Relaxed point defects in Hf5BSi3 (P63/mcm)

Each is one defect in a periodic cell, named by the atoms that it adds and removes. Nearby atoms may have rearranged, and its site needn't be the most stable one. Unless it was free, the lattice is the bulk crystal's, which may come from another functional.

One interstitial O atom (B2Hf10OSi6), relaxed in r2SCAN with the lattice free:
19
Lattice="0.0286 -0.0319 5.6551 -3.9204 6.9198 -0.06 -7.8707 -0.0169 -0.041" pbc="T T T"
Hf -7.922 4.706 -0.059
B -3.883 6.789 0.018
Si -6.296 2.78 1.136
Hf -5.977 0.008 1.408
Hf -4.91 5.223 1.361
Hf -0.954 1.611 1.516
Si -10.22 4.143 1.466
Si -7.113 6.858 1.555
Hf -4.081 2.327 2.741
Hf -7.763 4.519 2.768
B -3.92 6.864 2.818
Si -1.683 2.885 3.778
Si -4.708 -0.017 4.134
Hf -2.955 5.207 4.216
Hf -5.819 6.824 4.177
Hf -6.975 1.602 4.258
Si -5.509 4.045 4.412
O -1.556 1.815 5.177
Hf -3.766 2.202 5.579
